Relaxed structures from a DFT study of N on O's site next to N on O's site in InGaZnO4 (P2/m)

They can include metastable forms and reference structures, such as a clean host or a free molecule. Learned potentials proposed many of the starting structures, and made any amorphous part.

A periodic cell (Ga24In24N2O94Zn24, charge -1, net moment 1 μB), relaxed in r2SCAN:
168
Lattice="-9.5138 3.2959 -8.5977 -2.0024 -9.8877 8.5977 -7.7605 6.5918 8.5977" pbc="T T T"
O -11.47 4.947 -5.449
O -8.604 3.289 -5.328
In -10.515 -0.001 -4.308
In -7.634 1.649 -4.298
In -10.514 3.298 -4.337
O -6.646 0 -3.296
O -12.412 3.3 -3.299
O -9.564 -1.646 -3.164
O -9.565 1.641 -3.197
Zn -12.455 0.023 -1.297
Zn -6.689 -0.007 -1.319
Ga -3.811 1.648 -1.26
Zn -12.432 3.322 -1.296
Zn -6.724 3.306 -1.29
Ga -9.596 5.011 -1.259
Zn -12.382 6.58 -1.311
Ga -9.563 -1.653 -1.224
Ga -9.56 1.645 -1.244
Ga -15.319 8.23 -1.218
N -10.481 3.307 -1.056
O -10.482 -3.3 -1.03
O -10.472 -0.009 -1.025
O -4.718 -0.001 -1.031
O -7.712 -1.653 -0.922
O -7.712 1.624 -0.92
O -13.486 1.669 -0.922
O -13.488 4.953 -0.911
O -9.553 -4.947 0.918
O -9.55 -1.652 0.923
O -3.801 -1.644 0.923
O -9.559 1.65 0.945
O -3.803 1.65 0.915
O -15.332 4.935 0.933
O -15.329 8.239 0.921
O -12.555 -3.293 1.013
O -6.789 -3.3 1.03
O -12.555 0.007 1.021
O -6.793 -0.004 1.04
O -1.041 0.001 1.03
O -6.781 3.284 1.019
O -12.564 3.294 1.074
O -9.537 4.861 1.089
Ga -7.703 -4.952 1.234
Ga -13.468 -1.645 1.217
Ga -7.702 -1.65 1.23
Ga -1.953 -1.646 1.217
Ga -7.707 1.648 1.229
Ga -13.474 1.651 1.238
Ga -13.484 4.944 1.242
O -12.618 6.587 1.157
Zn -10.584 -6.594 1.293
Zn -10.579 -3.299 1.294
Zn -4.813 -3.286 1.319
Zn -10.574 -0.001 1.296
Zn -4.816 0.003 1.299
Zn -10.598 3.278 1.338
Zn -16.337 6.588 1.309
O -7.712 -4.935 3.176
O -1.958 -1.65 3.164
O -13.47 -1.645 3.154
O -7.706 -1.649 3.171
O -13.474 1.639 3.183
O -7.707 1.648 3.174
O -13.49 4.911 3.197
O -7.659 4.944 3.188
O -10.621 6.587 3.234
O -13.487 8.274 3.188
O -10.612 -3.293 3.267
O -4.86 -3.289 3.299
O -10.609 0.009 3.274
O -4.858 0 3.284
O -16.367 3.289 3.31
O -10.636 3.267 3.31
O -4.864 3.297 3.28
O -16.371 6.583 3.29
In -9.634 4.95 4.227
In -12.513 6.592 4.238
In -6.767 -6.587 4.326
In -9.641 -4.941 4.289
In -3.883 -4.938 4.317
In -12.519 -3.294 4.288
In -6.765 -3.292 4.312
In -15.394 -1.652 4.301
In -9.639 -1.645 4.283
In -3.881 -1.644 4.305
In -12.515 0 4.288
In -6.76 0.003 4.299
In -15.391 1.639 4.319
In -9.637 1.645 4.309
In -3.882 1.65 4.288
In -12.523 3.291 4.327
In -6.756 3.297 4.308
In -15.393 4.939 4.313
O -8.676 -6.581 5.324
O -2.912 -6.603 5.302
O -14.43 -3.301 5.28
O -8.672 -3.288 5.315
O -2.899 -3.289 5.317
O -14.409 -0.013 5.323
O -8.661 -0.003 5.31
O -14.424 3.284 5.333
O -8.668 3.309 5.298
O -5.801 -8.25 5.404
O -11.562 -4.95 5.369
O -5.817 -4.928 5.439
O -11.557 -1.634 5.379
O -5.811 -1.643 5.426
O -17.309 1.643 5.449
O -11.568 1.635 5.435
O -5.809 1.646 5.425
O -11.559 4.954 5.409
Zn -2.951 -6.592 7.278
Zn -8.733 -3.28 7.308
Ga -11.599 -1.686 7.33
Zn -14.443 -0.034 7.309
Zn -8.709 -0.004 7.298
Zn -14.454 3.282 7.31
Zn -8.705 3.3 7.276
Ga -11.566 4.946 7.342
Zn -8.709 6.593 7.254
Ga -5.823 -4.934 7.377
Ga -5.818 -1.642 7.371
Ga -17.32 1.639 7.382
Ga -11.566 1.641 7.378
Ga -5.811 1.646 7.372
O -6.727 -6.593 7.549
O -6.739 -3.285 7.568
O -18.251 -0.006 7.563
O -12.465 -0.005 7.59
O -6.731 0.001 7.56
O -12.474 3.299 7.555
O -6.734 3.29 7.566
O -3.967 -8.243 7.672
O -9.733 -4.933 7.699
O -3.965 -4.934 7.667
N -12.497 -3.275 7.701
O -15.48 -1.672 7.688
O -9.746 -1.624 7.697
O -15.469 1.63 7.684
O -9.716 1.654 7.674
O -9.721 4.948 7.675
O -5.806 -4.941 9.51
O -5.807 -1.649 9.531
O -11.553 1.671 9.526
O -8.795 -3.291 9.637
O -14.557 -0.006 9.635
O -8.78 0.016 9.639
O -8.798 3.3 9.634
O -11.521 -1.583 9.73
Ga -3.957 -8.239 9.807
Ga -9.704 -4.953 9.829
Zn -12.568 -3.291 9.769
Ga -15.48 -1.653 9.833
Ga -9.698 -1.633 9.847
Ga -9.707 1.651 9.834
Zn -6.819 -6.595 9.9
Zn -6.83 -3.294 9.914
Zn -12.577 0.016 9.911
Zn -6.82 -0.002 9.927
O -9.645 -1.645 11.803
O -9.713 1.649 11.779
O -6.848 -3.299 11.896
O -12.642 0.042 11.905
In -11.636 -1.649 12.804
In -8.75 -3.299 12.92
In -8.755 -0.001 12.919
O -10.681 -3.292 13.879
O -7.801 -4.948 14.038

A periodic cell (Ga24In24N2O94Zn24, charge -2), relaxed in r2SCAN:
168
Lattice="-9.5138 3.2959 -8.5977 -2.0024 -9.8877 8.5977 -7.7605 6.5918 8.5977" pbc="T T T"
O -11.467 4.944 -5.451
O -8.604 3.284 -5.328
In -10.515 0.003 -4.294
In -7.644 1.654 -4.267
In -10.52 3.286 -4.324
O -6.656 0.009 -3.271
O -12.419 3.294 -3.304
O -9.57 -1.648 -3.156
O -9.568 1.646 -3.191
Zn -12.45 0.034 -1.284
Zn -6.697 0.002 -1.292
Zn -12.381 3.322 -1.282
Zn -6.748 3.316 -1.26
Ga -9.657 4.947 -1.344
Zn -12.372 6.566 -1.282
Ga -9.566 -1.634 -1.211
Ga -9.595 1.712 -1.215
Ga -3.815 1.652 -1.239
Ga -15.315 8.227 -1.198
O -10.482 -3.295 -1.018
O -10.472 0.01 -1.022
O -4.707 -0.013 -1.045
O -7.713 -1.658 -0.923
O -7.727 1.63 -0.916
O -13.488 1.672 -0.922
N -10.481 3.328 -0.87
O -13.491 4.949 -0.908
O -9.554 -4.954 0.924
O -9.546 -1.659 0.921
O -3.798 -1.648 0.938
O -3.799 1.648 0.905
O -15.354 4.949 0.927
O -15.334 8.237 0.917
O -12.559 -3.295 1.016
O -6.786 -3.302 1.033
O -12.559 0.008 1.026
O -6.768 -0.021 1.03
O -1.044 -0.006 1.037
O -6.77 3.279 1.017
O -9.508 1.574 1.053
O -12.634 3.301 1.132
Ga -7.699 -4.953 1.234
Ga -7.701 -1.652 1.237
Ga -1.957 -1.651 1.214
Ga -13.468 -1.64 1.225
Ga -7.686 1.632 1.245
Zn -10.56 3.305 1.174
O -12.63 6.583 1.158
Zn -10.594 -6.6 1.295
Zn -10.578 -3.297 1.291
Zn -4.807 -3.283 1.315
Zn -10.577 -0.008 1.317
Zn -4.801 -0.009 1.306
Ga -13.48 1.656 1.251
Ga -13.502 4.944 1.253
Zn -16.353 6.594 1.322
O -9.484 4.945 1.552
O -7.708 -4.934 3.177
O -7.711 -1.655 3.18
O -1.959 -1.656 3.168
O -13.468 -1.644 3.162
O -13.489 1.61 3.2
O -7.653 1.644 3.191
O -10.68 3.207 3.236
O -13.517 4.937 3.212
O -7.482 4.946 3.208
O -10.678 6.683 3.245
O -13.506 8.285 3.204
O -10.604 -3.286 3.263
O -4.866 -3.29 3.301
O -10.626 -0.032 3.298
O -4.859 0.001 3.288
O -16.366 3.291 3.315
O -4.832 3.286 3.297
O -16.371 6.585 3.302
In -9.603 4.944 3.946
In -9.636 1.65 4.242
In -6.771 -6.586 4.338
In -9.636 -4.942 4.267
In -3.882 -4.936 4.319
In -12.518 -3.29 4.272
In -6.767 -3.291 4.324
In -15.384 -1.656 4.32
In -9.642 -1.65 4.319
In -3.881 -1.644 4.305
In -12.512 -0.005 4.325
In -6.755 0.002 4.311
In -15.382 1.642 4.332
In -3.872 1.644 4.31
In -12.516 3.291 4.285
In -6.729 3.292 4.345
In -15.396 4.943 4.332
In -12.523 6.595 4.276
O -8.693 3.339 5.221
O -8.683 -6.561 5.346
O -2.907 -6.6 5.314
O -11.554 -4.944 5.332
O -14.41 -3.304 5.299
O -8.677 -3.305 5.333
O -2.904 -3.293 5.323
O -14.409 -0.017 5.346
O -8.664 0.014 5.304
O -14.413 3.285 5.335
O -5.812 -8.228 5.431
O -5.816 -4.929 5.443
O -11.566 -1.659 5.409
O -5.815 -1.646 5.431
O -11.561 1.638 5.433
O -5.799 1.64 5.443
O -11.546 4.944 5.362
O -17.308 1.655 5.46
Zn -8.72 3.313 7.192
Zn -8.722 6.571 7.198
Zn -2.951 -6.59 7.291
Zn -8.75 -3.302 7.333
Zn -14.438 -0.039 7.327
Zn -8.712 0.007 7.29
Zn -14.447 3.284 7.309
Ga -11.556 4.941 7.278
Ga -5.825 -4.934 7.383
Ga -11.596 -1.711 7.377
Ga -5.817 -1.644 7.381
Ga -17.324 1.642 7.393
Ga -11.561 1.639 7.364
Ga -5.812 1.647 7.388
O -6.755 3.293 7.545
O -6.735 -6.585 7.562
O -6.743 -3.29 7.561
O -18.262 -0.003 7.556
O -12.46 -0.008 7.587
O -6.736 -0.002 7.563
O -12.465 3.303 7.556
O -3.958 -8.256 7.663
O -3.967 -4.933 7.673
N -12.479 -3.322 7.738
O -15.472 -1.675 7.711
O -9.732 -1.621 7.685
O -15.469 1.63 7.693
O -9.71 1.672 7.672
O -9.725 4.941 7.677
O -9.803 -4.935 7.771
O -5.806 -4.94 9.523
O -5.816 -1.653 9.533
O -11.552 1.67 9.527
O -8.774 -3.271 9.625
O -14.554 -0.007 9.647
O -8.78 0.026 9.643
O -11.51 -1.571 9.678
O -8.8 3.303 9.651
Ga -3.953 -8.248 9.808
Ga -9.679 -4.94 9.848
Zn -12.561 -3.301 9.778
Ga -15.481 -1.658 9.85
Ga -9.705 1.661 9.831
Zn -6.816 -6.596 9.921
Zn -6.822 -3.293 9.939
Ga -9.69 -1.625 9.854
Zn -12.571 0.017 9.924
Zn -6.819 -0.001 9.929
O -9.649 -1.642 11.805
O -9.715 1.651 11.784
O -6.829 -3.292 11.917
O -12.64 0.044 11.914
In -11.64 -1.645 12.845
In -8.756 0.003 12.914
In -8.732 -3.294 12.952
O -10.694 -3.335 13.827
O -7.765 -4.946 14.07
